Relaxed point defects in Li2Be2O3 (P43212)

Each is one defect in a periodic cell, named by the atoms that it adds and removes. Nearby atoms may have rearranged, and its site needn't be the most stable one. Unless it was free, the lattice is the bulk crystal's, which may come from another functional.

F in place of one O atom (Be32FLi32O47, charge +1), loosely relaxed in r2SCAN:
112
Lattice="-10.2856 0 0 0 -10.2856 0 -5.1428 -5.1428 7.9007" pbc="T T T"
O -8.555 -8.616 0.003
O -3.403 -8.561 0.01
O -3.392 -3.482 0.038
O -8.568 -3.438 0.001
F -10.062 -6.557 0.613
O -5.008 -6.489 0.673
O -4.99 -1.351 0.67
O -10.147 -1.33 0.678
Li -1.388 -7.983 0.812
Li -6.341 -7.934 0.794
Li -6.398 -2.774 0.817
Li -1.245 -2.714 0.822
Be -6.322 -10.574 0.896
Be -1.189 -10.562 0.904
Be -6.338 -5.436 0.893
Be -1.459 -5.225 0.909
Be -8.745 -7.552 1.095
Be -3.777 -7.449 1.077
Be -8.897 -2.302 1.066
Be -3.746 -2.317 1.081
Li -8.968 -10.133 1.153
Li -3.831 -10.107 1.156
Li -8.958 -4.9 1.178
Li -3.967 -4.937 1.192
O -7.595 -6.407 1.28
O -2.421 -6.373 1.302
O -7.569 -1.256 1.293
O -2.431 -1.25 1.298
O -11.153 -9.428 1.969
O -5.991 -9.439 1.966
O -11.139 -4.29 1.953
O -5.995 -4.314 1.967
O -9.07 -7.836 2.628
O -3.9 -7.85 2.652
O -9.054 -2.708 2.653
O -3.909 -2.712 2.665
Li -10.48 -11.586 2.804
Li -5.333 -11.602 2.79
Li -5.346 -6.458 2.822
Be -7.984 -11.669 2.874
Be -2.84 -11.672 2.884
Be -7.996 -6.513 2.889
Be -2.858 -6.528 2.9
Li -10.522 -6.426 2.859
Be -10.024 -9.098 3.033
Be -4.866 -9.105 3.042
Be -10.016 -3.944 3.046
Li -7.515 -9.007 3.113
Li -2.38 -9.034 3.142
Be -4.881 -3.954 3.054
Li -7.509 -3.861 3.128
O -8.958 -5.271 3.247
Li -2.388 -3.865 3.156
O -8.945 -10.41 3.253
O -3.811 -10.428 3.273
O -3.82 -5.281 3.269
O -6.862 -12.012 3.949
O -6.878 -6.87 3.949
O -12.001 -12.009 3.955
O -12.018 -6.858 3.966
O -10.418 -8.954 4.616
O -5.281 -8.956 4.628
O -10.427 -3.826 4.617
O -5.285 -3.821 4.63
Li -9.027 -12.668 4.76
Li -3.881 -12.673 4.767
Be -9.102 -10.017 4.843
Li -9.013 -7.53 4.783
Li -3.864 -7.528 4.783
Be -9.098 -4.879 4.848
Be -3.949 -10.015 4.851
Be -3.954 -4.882 4.857
Be -11.664 -13.136 5.021
Be -6.523 -13.138 5.017
Li -6.484 -10.453 5.013
Be -11.663 -7.992 5.025
Be -6.524 -7.988 5.021
Li -11.577 -10.481 5.087
Li -11.601 -5.342 5.118
Li -6.452 -5.346 5.101
O -12.988 -9.057 5.248
O -12.997 -3.908 5.247
O -7.854 -3.901 5.244
O -7.851 -9.057 5.255
O -9.438 -11.149 5.908
O -4.292 -11.143 5.932
O -9.422 -6.009 5.916
O -4.292 -6.009 5.924
O -11.518 -12.746 6.609
O -6.372 -12.731 6.623
O -11.515 -7.602 6.609
O -6.385 -7.592 6.611
Li -4.937 -14.161 6.749
Li -10.072 -14.143 6.738
Li -4.933 -8.964 6.738
Be -12.572 -14.073 6.822
Be -7.448 -14.069 6.819
Li -10.079 -9 6.752
Be -12.578 -8.915 6.832
Be -7.436 -8.899 6.825
Be -5.472 -11.459 6.888
Li -13.021 -11.554 7.029
Be -10.558 -11.489 6.979
Be -10.55 -6.348 6.989
Be -5.412 -6.338 6.994
Li -7.946 -11.589 7.05
Li -13.042 -6.422 7.069
Li -7.908 -6.401 7.078
O -11.615 -10.172 7.216
O -6.45 -10.176 7.245
O -11.601 -5.023 7.21
O -6.478 -5.016 7.215

F in place of one O atom (Be32FLi32O47, charge -1), loosely relaxed in r2SCAN:
112
Lattice="-10.2856 0 0 0 -10.2856 0 -5.1428 -5.1428 7.9007" pbc="T T T"
O -3.395 -8.562 0.005
F -9.966 -8.838 0.487
O -10.09 -6.4 0.647
O -4.949 -6.443 0.659
O -10.159 -1.336 0.683
O -4.99 -1.329 0.667
Li -6.434 -7.862 0.844
Li -1.259 -2.772 0.812
Li -6.385 -2.739 0.798
Be -1.216 -10.574 0.946
Be -6.32 -10.522 0.878
Li -1.254 -7.993 0.889
Be -6.277 -5.379 0.897
Be -1.147 -5.415 0.889
Be -8.991 -7.623 0.952
Be -8.902 -2.306 1.046
Li -8.916 -10.151 1.125
Be -3.735 -7.433 1.069
Li -8.898 -4.983 1.125
Be -3.752 -2.31 1.061
Li -3.81 -10.094 1.151
Li -3.792 -4.939 1.15
O -2.389 -6.399 1.308
O -7.485 -6.306 1.342
O -2.451 -1.287 1.276
O -7.563 -1.238 1.267
O -5.963 -9.436 1.975
O -11.141 -4.274 1.964
O -5.945 -4.237 1.954
O -11.323 -9.618 2.231
O -9.064 -7.858 2.624
O -9.023 -2.703 2.631
O -3.898 -7.832 2.658
O -3.885 -2.701 2.653
Li -5.32 -11.583 2.773
Li -10.501 -11.537 2.79
Be -7.983 -6.531 2.833
Li -10.448 -6.44 2.766
Li -5.345 -6.433 2.786
Be -7.971 -11.669 2.86
Be -2.825 -11.658 2.871
Be -2.816 -6.516 2.882
Be -4.86 -9.09 3.04
Be -9.994 -3.953 3.015
Be -4.84 -3.935 3.042
Be -10.055 -9.123 3.064
Li -7.527 -9.008 3.068
Li -7.499 -3.89 3.091
Li -2.351 -3.849 3.131
Li -2.451 -9.011 3.21
O -8.936 -10.42 3.258
O -3.811 -10.421 3.27
O -8.946 -5.279 3.25
O -3.786 -5.272 3.269
O -11.997 -12.026 3.939
O -6.836 -12.001 3.917
O -11.974 -6.851 3.95
O -6.866 -6.867 3.95
O -5.25 -8.94 4.624
O -10.39 -3.819 4.597
O -5.257 -3.809 4.623
O -10.365 -8.932 4.671
Li -8.968 -7.513 4.735
Li -9.007 -12.656 4.752
Li -3.82 -12.656 4.813
Be -9.052 -10.002 4.847
Be -3.942 -10.007 4.849
Li -3.877 -7.506 4.786
Be -9.079 -4.874 4.829
Be -3.915 -4.863 4.854
Be -11.624 -13.137 4.998
Be -6.515 -13.121 4.994
Be -11.628 -7.972 5.019
Be -6.51 -7.995 5.011
Li -11.573 -10.477 5.056
Li -6.421 -10.491 5.091
Li -11.55 -5.324 5.097
Li -6.457 -5.347 5.098
O -12.968 -9.037 5.227
O -7.808 -9.049 5.224
O -12.941 -3.913 5.237
O -7.839 -3.896 5.22
O -9.365 -11.127 5.912
O -4.281 -11.111 5.912
O -9.404 -6.011 5.898
O -4.297 -5.983 5.925
O -11.413 -12.698 6.54
O -6.384 -12.71 6.561
O -11.522 -7.563 6.6
O -6.364 -7.602 6.604
Li -4.996 -14.162 6.653
Li -10.048 -14.099 6.745
Li -10.074 -8.965 6.723
Be -7.431 -14.053 6.816
Li -4.938 -9.011 6.752
Be -12.565 -8.9 6.816
Be -7.429 -8.915 6.817
Be -12.511 -13.965 6.86
Be -10.502 -11.454 6.973
Be -5.39 -11.484 6.986
Li -13.022 -6.348 7.048
Be -10.529 -6.324 6.981
Be -5.433 -6.33 7
Li -13 -11.571 7.106
Li -7.875 -11.562 7.078
Li -7.912 -6.445 7.071
O -6.477 -10.156 7.21
O -11.577 -10.134 7.203
O -6.546 -5.063 7.2
O -11.546 -4.994 7.188
O -13.698 -8.571 7.881
O -8.565 -8.575 7.878

F in place of one O atom (Be32FLi32O47, atomic moments summing to 0.5 μB), loosely relaxed in r2SCAN:
112
Lattice="-10.2856 0 0 0 -10.2856 0 -5.1428 -5.1428 7.9007" pbc="T T T"
F -9.48 -8.687 0.405
O -4.997 -6.481 0.669
O -10.147 -6.369 0.696
O -10.162 -1.346 0.687
O -4.999 -1.335 0.662
Li -1.139 -7.972 0.83
Li -6.346 -7.921 0.806
Li -6.398 -2.77 0.809
Li -1.273 -2.763 0.821
Be -6.316 -10.551 0.878
Be -1.214 -10.566 0.925
Be -6.328 -5.446 0.893
Be -1.189 -5.39 0.905
Li -3.83 -10.091 1.145
Be -3.733 -7.449 1.064
Li -3.83 -4.957 1.14
Li -8.936 -4.928 1.142
Be -8.899 -2.303 1.053
Be -3.761 -2.31 1.056
Li -9 -10.206 1.238
Be -9.016 -7.375 1.177
O -7.595 -6.458 1.271
O -2.421 -6.391 1.292
O -2.456 -1.258 1.276
O -7.57 -1.233 1.268
O -5.991 -9.441 1.967
O -11.151 -4.264 1.985
O -6.01 -4.316 1.971
O -11.225 -9.511 2.088
O -3.901 -7.855 2.648
O -9.028 -2.684 2.639
O -3.912 -2.718 2.641
O -9.103 -7.798 2.731
Li -10.488 -11.559 2.791
Li -5.329 -11.589 2.787
Li -5.318 -6.455 2.79
Li -10.495 -6.373 2.827
Be -7.967 -11.662 2.867
Be -2.844 -11.669 2.861
Be -7.974 -6.513 2.892
Be -2.832 -6.537 2.872
Be -4.869 -9.103 3.041
Be -4.869 -3.964 3.037
Be -9.992 -3.925 3.02
Be -10.055 -9.099 3.078
Li -7.521 -8.991 3.117
Li -2.388 -3.879 3.106
Li -7.5 -3.846 3.121
Li -2.414 -9.024 3.153
O -8.907 -5.241 3.233
O -8.934 -10.405 3.256
O -3.815 -10.43 3.271
O -3.809 -5.291 3.259
O -11.991 -11.999 3.917
O -6.846 -12.006 3.936
O -6.837 -6.86 3.933
O -11.995 -6.862 3.953
O -5.265 -8.952 4.627
O -10.365 -3.806 4.599
O -5.251 -3.807 4.632
O -10.41 -8.969 4.665
Li -3.836 -12.668 4.787
Li -8.974 -12.649 4.769
Li -9.025 -7.537 4.77
Li -3.871 -7.517 4.777
Be -9.055 -4.866 4.824
Be -3.914 -4.878 4.838
Be -11.601 -13.12 4.942
Be -9.071 -10.006 4.851
Be -3.95 -10.016 4.854
Be -6.503 -13.12 5.018
Be -11.66 -7.992 5.023
Be -6.512 -7.985 5.014
Li -11.592 -10.483 5.078
Li -6.444 -10.477 5.093
Li -11.522 -5.352 5.063
Li -6.432 -5.347 5.085
O -12.984 -9.049 5.238
O -7.83 -9.035 5.226
O -12.91 -3.934 5.17
O -7.82 -3.901 5.241
O -9.371 -11.131 5.925
O -4.274 -11.134 5.931
O -9.407 -6.004 5.888
O -4.287 -5.98 5.926
O -11.426 -12.718 6.518
O -6.366 -12.715 6.601
O -11.518 -7.588 6.605
O -6.374 -7.575 6.596
Li -4.997 -14.183 6.658
Li -10.012 -14.134 6.705
Be -12.409 -14.037 6.705
Li -10.089 -8.998 6.735
Li -4.943 -8.982 6.747
Be -7.43 -14.042 6.836
Be -12.578 -8.91 6.823
Be -7.442 -8.899 6.817
Li -13 -11.567 7.042
Be -10.507 -11.473 6.973
Be -5.408 -11.454 6.995
Be -10.529 -6.348 6.972
Be -5.416 -6.329 7.003
Li -7.873 -11.554 7.091
Li -13.028 -6.374 7.056
Li -7.9 -6.41 7.066
O -11.611 -10.168 7.214
O -6.476 -10.137 7.21
O -11.547 -5.01 7.173
O -6.488 -5.015 7.23
O -8.565 -13.714 7.89
O -13.702 -8.57 7.892
O -8.576 -8.578 7.883

F in place of one O atom (Be32FLi32O47, charge -3), loosely relaxed in r2SCAN:
112
Lattice="-10.2856 0 0 0 -10.2856 0 -5.1428 -5.1428 7.9007" pbc="T T T"
O -8.578 -3.454 0.016
Be -8.59 -8.18 0.449
F -9.932 -8.956 0.512
O -4.903 -1.398 0.613
O -4.943 -6.428 0.66
O -10.193 -6.35 0.688
O -10.207 -1.382 0.694
Be -6.915 -9.975 0.845
Be -1.156 -5.388 0.827
Li -1.298 -2.816 0.79
Li -6.365 -2.626 0.82
Li -6.309 -7.814 0.895
Be -6.291 -5.381 0.892
Be -1.27 -10.577 0.98
Li -1.077 -7.903 0.968
Li -4.026 -10.079 1.122
Be -3.709 -7.424 1.059
Li -8.899 -5.098 1.112
Li -3.762 -4.942 1.114
Be -8.927 -2.317 1.064
Be -3.749 -2.317 1.069
O -7.466 -6.373 1.301
O -2.416 -6.406 1.303
O -2.44 -1.301 1.327
O -7.619 -1.195 1.286
Li -9.119 -10.247 1.372
O -5.976 -4.232 1.946
O -5.901 -9.427 1.975
O -11.186 -4.252 1.995
O -11.308 -9.612 2.262
Li -5.453 -11.407 2.576
O -9.029 -2.699 2.645
O -3.901 -7.826 2.658
Li -10.416 -6.441 2.683
O -3.898 -2.716 2.662
Li -10.561 -11.561 2.836
Be -8.051 -6.613 2.788
Li -5.359 -6.42 2.78
Be -7.991 -11.671 2.886
Be -2.88 -11.672 2.894
O -9.134 -7.834 2.854
Be -2.819 -6.525 2.877
Li -7.59 -8.981 3.024
Be -10.002 -3.953 2.998
Be -4.865 -3.918 3.035
Be -4.864 -9.067 3.06
Li -7.515 -3.902 3.07
Li -2.388 -3.869 3.134
Be -10.077 -9.073 3.155
Li -2.469 -9.013 3.192
O -8.935 -5.25 3.211
O -8.983 -10.453 3.323
O -3.821 -10.409 3.285
O -3.812 -5.291 3.259
O -6.846 -12.002 3.936
O -11.976 -6.858 3.945
O -6.86 -6.859 3.914
O -12.032 -11.998 3.977
O -5.268 -8.91 4.627
O -10.36 -3.788 4.593
O -5.263 -3.828 4.617
Li -8.967 -12.651 4.771
Be -3.967 -9.961 4.845
O -10.421 -8.977 4.763
Li -9.03 -7.525 4.758
Li -3.926 -7.486 4.832
Be -9.074 -4.87 4.805
Be -3.914 -4.856 4.833
Li -3.813 -12.658 4.933
Be -9.051 -10.013 4.894
Be -11.614 -13.139 4.973
Be -6.499 -13.133 5.002
Be -11.665 -7.962 5.044
Be -6.546 -7.988 4.993
Li -11.633 -10.457 5.092
Li -6.481 -5.382 5.094
Li -11.497 -5.347 5.097
O -12.889 -3.958 5.146
O -12.996 -8.999 5.239
O -7.837 -9.023 5.219
O -7.824 -3.908 5.232
Li -6.327 -10.555 5.292
O -4.296 -11.002 5.93
O -9.458 -5.984 5.877
O -9.311 -11.155 5.952
O -4.312 -5.934 5.961
O -11.397 -12.687 6.523
O -6.323 -12.755 6.581
O -11.581 -7.534 6.626
O -6.421 -7.54 6.564
Li -4.997 -14.257 6.658
Li -10.057 -14.118 6.711
Be -7.424 -14.048 6.85
Be -12.527 -13.918 6.782
Li -4.965 -9.179 6.816
Be -12.593 -8.873 6.843
Li -10.122 -8.901 6.758
Be -7.486 -8.865 6.812
Be -10.466 -11.453 6.973
Be -5.476 -6.336 7.02
Be -4.95 -11.908 7.068
Li -12.949 -11.539 7.075
Li -7.757 -11.533 7.098
Li -8.002 -6.417 7.11
Li -13.039 -6.298 7.09
Be -10.571 -6.274 7.06
O -11.581 -10.123 7.193
O -6.581 -5.067 7.246
O -11.567 -4.971 7.162
O -6.596 -10.028 7.258
O -8.579 -13.704 7.89
O -8.608 -8.56 7.876

F in place of one O atom (Be32FLi32O47, charge -2, atomic moments summing to 0.5 μB), loosely relaxed in r2SCAN:
112
Lattice="-10.2856 0 0 0 -10.2856 0 -5.1428 -5.1428 7.9007" pbc="T T T"
F -9.831 -8.86 0.418
O -4.88 -1.462 0.595
O -4.923 -6.426 0.662
O -10.172 -6.33 0.668
O -10.192 -1.38 0.677
Li -1.296 -2.779 0.794
Li -6.367 -2.656 0.819
Be -1.253 -10.574 0.945
Be -6.871 -10.021 0.88
Be -8.522 -8.065 0.892
Li -1.042 -7.913 0.877
Li -6.228 -7.835 0.869
Be -6.275 -5.4 0.897
Be -1.155 -5.382 0.879
Be -8.919 -2.324 1.048
Li -4.012 -10.115 1.098
Be -3.69 -7.431 1.067
Li -8.89 -5.067 1.11
Be -3.712 -2.357 1.061
Li -3.768 -4.954 1.171
Li -9.129 -10.25 1.3
O -7.461 -6.407 1.309
O -2.399 -6.392 1.298
O -2.431 -1.291 1.311
O -7.615 -1.207 1.272
O -5.853 -9.464 1.982
O -5.968 -4.259 1.962
O -11.184 -4.232 1.967
O -11.258 -9.59 2.187
Li -5.412 -11.447 2.562
O -9.029 -2.712 2.634
O -9.043 -7.885 2.666
O -3.874 -7.824 2.663
Li -10.4 -6.479 2.664
O -3.881 -2.72 2.664
Li -10.551 -11.579 2.805
Be -7.996 -6.578 2.808
Li -5.331 -6.419 2.808
Be -7.989 -11.682 2.865
Be -2.852 -11.671 2.881
Be -2.797 -6.519 2.88
Li -7.524 -9.041 3.043
Be -10.012 -3.958 2.992
Be -4.856 -3.922 3.046
Be -10.037 -9.109 3.096
Be -4.814 -9.085 3.059
Li -7.514 -3.896 3.081
Li -2.363 -3.856 3.147
Li -2.423 -9.027 3.166
O -8.94 -5.281 3.211
O -8.978 -10.465 3.303
O -3.791 -10.422 3.29
O -3.785 -5.28 3.281
O -6.834 -12.004 3.903
O -11.95 -6.857 3.934
O -6.857 -6.853 3.939
O -12.014 -12.011 3.968
O -5.239 -8.919 4.629
O -10.395 -3.819 4.579
O -5.264 -3.814 4.628
O -10.376 -8.939 4.696
Li -8.985 -7.513 4.722
Li -9.019 -12.651 4.755
Li -3.841 -12.636 4.823
Li -3.865 -7.497 4.797
Be -9.088 -4.88 4.803
Be -9.056 -10.008 4.868
Be -3.934 -9.998 4.853
Be -3.909 -4.861 4.861
Be -11.63 -13.139 5
Be -6.521 -13.116 4.991
Be -11.635 -7.966 5.027
Be -6.515 -7.986 4.996
Li -11.585 -10.471 5.094
Li -6.386 -10.5 5.096
Li -11.521 -5.35 5.112
Li -6.477 -5.347 5.1
O -12.965 -9.032 5.234
O -7.809 -9.045 5.203
O -12.935 -3.916 5.237
O -7.848 -3.896 5.217
O -9.344 -11.13 5.931
O -4.288 -11.081 5.921
O -9.442 -5.996 5.878
O -4.298 -5.971 5.942
O -11.376 -12.696 6.538
Li -5.014 -14.147 6.622
O -6.386 -12.71 6.567
O -6.384 -7.58 6.581
O -11.558 -7.543 6.603
Li -10.042 -14.135 6.706
Be -7.442 -14.039 6.833
Li -4.939 -9.022 6.756
Be -12.564 -8.883 6.83
Li -10.075 -8.909 6.775
Be -7.419 -8.918 6.795
Be -12.482 -13.921 6.878
Be -5.376 -11.469 7.023
Be -10.48 -11.447 6.976
Be -5.45 -6.329 7.004
Li -13.036 -11.558 7.122
Li -7.857 -11.539 7.089
Li -7.977 -6.425 7.095
Li -13.026 -6.326 7.083
Be -10.554 -6.299 7.055
O -11.572 -10.131 7.209
O -6.485 -10.142 7.173
O -6.556 -5.051 7.216
O -11.551 -4.978 7.196
O -8.577 -13.711 7.892
O -13.703 -8.595 7.896
O -8.504 -8.638 7.9

F in place of one O atom (Be32FLi32O47, charge +1), relaxed in HSE06:
112
Lattice="-10.2856 0 0 0 -10.2856 0 -5.1428 -5.1428 7.9007" pbc="T T T"
O -8.545 -8.616 0.005
O -3.401 -8.56 0.01
O -3.391 -3.477 0.037
O -8.565 -3.436 0
F -10.062 -6.554 0.608
O -5.007 -6.486 0.665
O -10.148 -1.331 0.67
O -4.993 -1.349 0.664
Li -1.383 -7.985 0.825
Li -6.33 -7.934 0.805
Li -6.394 -2.772 0.831
Li -1.243 -2.714 0.837
Be -6.318 -10.582 0.9
Be -1.184 -10.572 0.909
Be -6.329 -5.443 0.897
Be -1.454 -5.235 0.913
Li -8.967 -10.135 1.138
Li -3.83 -10.109 1.141
Be -8.741 -7.542 1.093
Be -3.771 -7.44 1.074
Be -8.891 -2.294 1.061
Be -3.744 -2.308 1.076
Li -8.945 -4.901 1.164
Li -3.963 -4.937 1.18
O -7.587 -6.411 1.287
O -2.425 -6.377 1.313
O -7.57 -1.258 1.298
O -2.434 -1.252 1.305
O -11.151 -9.433 1.972
O -5.988 -9.443 1.966
O -11.138 -4.293 1.959
O -5.989 -4.314 1.967
O -9.064 -7.84 2.625
O -3.897 -7.849 2.646
O -9.051 -2.706 2.643
O -3.908 -2.71 2.657
Li -10.479 -11.591 2.818
Li -5.332 -11.606 2.803
Li -5.344 -6.462 2.837
Be -7.992 -11.675 2.875
Be -2.852 -11.675 2.887
Be -8.004 -6.521 2.889
Be -2.865 -6.535 2.904
Li -10.517 -6.438 2.876
Be -10.014 -9.107 3.031
Be -4.859 -9.108 3.037
Be -10.007 -3.948 3.044
Li -7.516 -9.015 3.097
Li -2.381 -9.037 3.128
Be -4.871 -3.961 3.055
Li -7.511 -3.864 3.114
Li -2.393 -3.866 3.144
O -8.946 -10.413 3.262
O -3.815 -10.423 3.277
O -8.962 -5.273 3.253
O -3.819 -5.281 3.278
O -6.863 -12.016 3.947
O -12.006 -12.012 3.953
O -12.019 -6.86 3.968
O -6.883 -6.871 3.95
O -10.416 -8.955 4.61
O -5.279 -8.955 4.618
O -10.427 -3.828 4.612
O -5.286 -3.821 4.628
Li -9.032 -12.669 4.772
Li -3.883 -12.674 4.781
Be -9.107 -10.009 4.846
Li -9.014 -7.534 4.802
Li -3.869 -7.527 4.798
Be -9.105 -4.87 4.849
Be -3.957 -10.005 4.852
Be -3.961 -4.873 4.86
Be -11.671 -13.144 5.018
Be -6.533 -13.147 5.014
Li -6.487 -10.452 4.99
Be -11.67 -8.002 5.022
Be -6.53 -7.996 5.018
Li -11.583 -10.479 5.072
Li -11.604 -5.341 5.106
Li -6.456 -5.343 5.088
O -12.99 -9.055 5.253
O -7.847 -9.059 5.262
O -12.995 -3.909 5.253
O -7.856 -3.901 5.251
O -9.443 -11.147 5.907
O -4.295 -11.138 5.927
O -9.425 -6.006 5.914
O -4.295 -6.004 5.924
O -11.517 -12.744 6.6
O -6.377 -12.728 6.612
O -11.516 -7.601 6.601
O -6.388 -7.592 6.605
Li -4.938 -14.153 6.765
Be -12.559 -14.067 6.826
Li -10.076 -14.141 6.753
Be -7.439 -14.061 6.822
Li -10.081 -8.995 6.767
Li -4.933 -8.959 6.751
Be -12.57 -8.908 6.832
Be -7.429 -8.894 6.83
Be -5.477 -11.454 6.886
Li -7.948 -11.583 7.038
Li -13.02 -11.549 7.015
Be -10.567 -11.48 6.978
Be -10.555 -6.344 6.986
Be -5.423 -6.331 6.991
Li -13.042 -6.418 7.055
Li -7.907 -6.395 7.062
O -11.614 -10.169 7.223
O -6.446 -10.174 7.249
O -11.6 -5.029 7.218
O -6.479 -5.016 7.225

F in place of one O atom (Be32FLi32O47, charge -1), relaxed in HSE06:
112
Lattice="-10.2856 0 0 0 -10.2856 0 -5.1428 -5.1428 7.9007" pbc="T T T"
O -3.366 -8.541 0.047
O -8.139 -8.411 0.077
F -10.295 -8.727 0.524
O -4.967 -6.43 0.65
O -10.174 -1.286 0.674
O -5.004 -1.319 0.673
Li -1.252 -2.754 0.828
Li -6.409 -2.705 0.802
Be -6.312 -10.522 0.884
Li -6.519 -7.831 0.901
Be -9.222 -7.625 0.933
Be -1.162 -5.43 0.901
Be -6.278 -5.344 0.904
Be -1.222 -10.576 0.953
Li -8.931 -10.008 1.011
Be -8.914 -2.253 1.047
Li -1.532 -8.064 1.072
Be -3.776 -7.398 1.082
Li -8.938 -5.005 1.088
Li -3.819 -4.921 1.144
Be -3.754 -2.297 1.067
Li -3.813 -10.095 1.151
O -2.415 -6.371 1.342
O -2.464 -1.279 1.273
O -7.597 -1.181 1.254
O -7.466 -6.222 1.39
O -11.128 -4.28 1.948
O -5.917 -4.183 1.93
O -5.986 -9.411 1.97
O -11.373 -9.674 2.313
O -9.15 -7.827 2.581
O -9.043 -2.67 2.623
O -3.919 -7.82 2.663
O -3.875 -2.691 2.661
Be -8.002 -11.632 2.847
Li -5.324 -11.597 2.785
Li -10.511 -11.5 2.809
Be -8.029 -6.512 2.818
Li -5.401 -6.43 2.801
Be -2.833 -11.647 2.868
Be -2.859 -6.507 2.912
Li -10.488 -6.413 2.862
Be -4.878 -9.092 3.044
Be -9.989 -3.945 3.002
Li -7.513 -3.875 3.025
Be -4.839 -3.922 3.043
Be -10.085 -9.128 3.088
Li -7.56 -8.978 3.053
Li -2.352 -3.848 3.117
O -8.949 -10.384 3.278
O -3.838 -10.42 3.279
Li -2.496 -9.031 3.266
O -8.964 -5.258 3.264
O -3.815 -5.261 3.294
O -12.006 -12.017 3.932
O -6.854 -11.991 3.884
O -6.923 -6.889 3.961
O -12.014 -6.84 3.981
O -5.271 -8.949 4.626
O -10.426 -3.823 4.569
O -5.288 -3.804 4.613
O -10.376 -8.912 4.686
Li -9.033 -12.636 4.753
Li -3.838 -12.637 4.781
Li -8.965 -7.501 4.761
Li -3.906 -7.498 4.827
Be -9.111 -4.849 4.831
Be -9.068 -9.98 4.866
Be -3.972 -10.005 4.864
Be -3.955 -4.837 4.869
Be -11.635 -13.121 4.978
Be -6.55 -13.107 4.971
Be -11.651 -7.972 5.038
Be -6.535 -8.014 5.022
Li -11.607 -10.474 5.066
Li -6.439 -10.517 5.095
Li -11.586 -5.309 5.099
Li -6.526 -5.327 5.088
O -12.991 -9.031 5.25
O -7.882 -3.862 5.232
O -7.816 -9.051 5.258
O -12.977 -3.88 5.265
O -9.372 -11.113 5.92
O -4.286 -11.136 5.911
O -9.412 -6.002 5.897
O -4.298 -5.952 5.953
O -11.393 -12.691 6.503
O -6.413 -12.672 6.515
O -11.53 -7.559 6.609
O -6.356 -7.614 6.61
Li -5.031 -14.106 6.681
Li -10.087 -8.956 6.745
Li -10.018 -14.074 6.776
Be -12.417 -13.982 6.811
Be -7.421 -14.022 6.813
Li -4.94 -9.01 6.796
Be -12.572 -8.896 6.833
Be -7.419 -8.911 6.839
Be -5.391 -11.479 7.018
Be -10.522 -11.435 6.968
Li -13.025 -6.37 7.047
Be -10.539 -6.31 6.977
Be -5.464 -6.306 6.994
Li -7.88 -11.555 7.072
Li -7.918 -6.447 7.057
Li -13.052 -11.63 7.195
O -6.465 -10.17 7.244
O -11.592 -10.132 7.206
O -6.586 -5.076 7.168
O -11.529 -4.999 7.182
O -8.566 -8.567 7.887
O -13.703 -8.539 7.896

F in place of one O atom (Be32FLi32O47, atomic moments summing to 0.5 μB), relaxed in HSE06:
112
Lattice="-10.2856 0 0 0 -10.2856 0 -5.1428 -5.1428 7.9007" pbc="T T T"
O -3.426 -8.567 0.023
O -3.421 -3.456 0.006
O -8.567 -3.427 0.008
O -8.49 -8.718 0.074
F -9.393 -6.406 0.08
O -5.016 -6.466 0.617
O -5.005 -1.352 0.66
O -10.152 -1.334 0.687
Li -6.312 -7.935 0.798
Li -6.407 -2.774 0.833
Li -1.264 -2.751 0.845
Be -6.329 -10.585 0.889
Be -1.195 -10.578 0.914
Li -1.358 -7.884 0.928
Be -6.317 -5.462 0.908
Be -1.292 -5.385 1.045
Li -3.828 -10.116 1.132
Be -8.655 -7.53 1.073
Be -3.79 -7.404 1.055
Li -3.912 -4.939 1.143
Be -8.902 -2.302 1.076
Be -3.758 -2.311 1.071
Li -8.969 -10.155 1.183
Li -8.91 -4.943 1.174
O -2.555 -6.322 1.291
O -7.573 -1.266 1.307
O -2.439 -1.27 1.296
O -7.433 -6.484 1.446
O -11.167 -9.454 1.991
O -6.007 -9.449 1.951
O -6 -4.295 1.957
O -11.221 -4.197 2.025
O -9.047 -7.85 2.619
O -3.953 -7.808 2.629
O -9.057 -2.706 2.659
O -3.933 -2.693 2.666
Li -10.497 -11.61 2.814
Li -5.34 -11.585 2.81
Li -5.438 -6.458 2.849
Be -8.004 -11.687 2.887
Be -2.858 -11.653 2.873
Li -10.477 -6.505 2.938
Be -8.004 -6.532 2.943
Be -2.913 -6.508 2.884
Be -10.014 -9.095 3.026
Be -4.874 -9.073 2.989
Be -4.893 -3.967 3.049
Li -7.515 -9.028 3.089
Li -2.402 -8.981 3.089
Be -10.043 -3.947 3.053
Li -7.517 -3.859 3.13
Li -2.435 -3.862 3.132
O -3.795 -10.359 3.182
O -8.954 -10.415 3.267
O -8.965 -5.262 3.27
O -3.862 -5.271 3.299
O -12.035 -11.993 3.97
O -6.884 -12.026 3.957
O -12.077 -6.872 3.972
O -6.939 -6.849 4.067
O -10.406 -8.93 4.613
O -5.285 -8.914 4.57
O -10.432 -3.817 4.641
O -5.316 -3.83 4.631
Li -3.927 -12.718 4.701
Li -9.031 -12.668 4.792
Be -3.987 -9.979 4.754
Li -8.962 -7.548 4.839
Li -3.871 -7.507 4.782
Be -9.091 -10.015 4.851
Be -9.105 -4.866 4.861
Be -3.994 -4.872 4.875
Be -11.694 -13.143 5.021
Be -6.537 -13.141 5.044
Li -11.562 -10.452 5.028
Li -6.393 -10.478 4.984
Be -11.685 -8.002 5.021
Be -6.531 -8.008 5.051
Li -11.629 -5.335 5.091
Li -6.482 -5.322 5.146
O -13.007 -9.075 5.251
O -7.82 -9.105 5.287
O -13.021 -3.907 5.262
O -7.867 -3.886 5.286
O -4.449 -11.169 5.643
O -9.472 -11.14 5.902
O -9.424 -6.019 5.913
O -4.302 -6.007 5.942
O -11.556 -12.742 6.599
O -11.53 -7.609 6.6
O -6.367 -7.624 6.636
Li -10.078 -14.133 6.741
O -6.36 -12.736 6.657
Be -12.562 -14.084 6.841
Li -4.931 -14.149 6.845
Li -13.099 -11.485 6.785
Li -10.098 -9.01 6.766
Li -4.933 -8.962 6.783
Be -12.585 -8.907 6.835
Be -7.436 -14.046 6.865
Be -5.427 -11.441 6.851
Be -7.402 -8.942 6.869
Be -10.601 -11.48 6.968
Be -10.559 -6.349 6.979
Be -5.425 -6.346 7.009
Li -7.912 -11.528 7.085
Li -13.053 -6.414 7.071
Li -7.906 -6.438 7.069
O -11.67 -10.184 7.226
O -11.588 -5.044 7.196
O -6.487 -5.034 7.231
O -6.393 -10.186 7.308
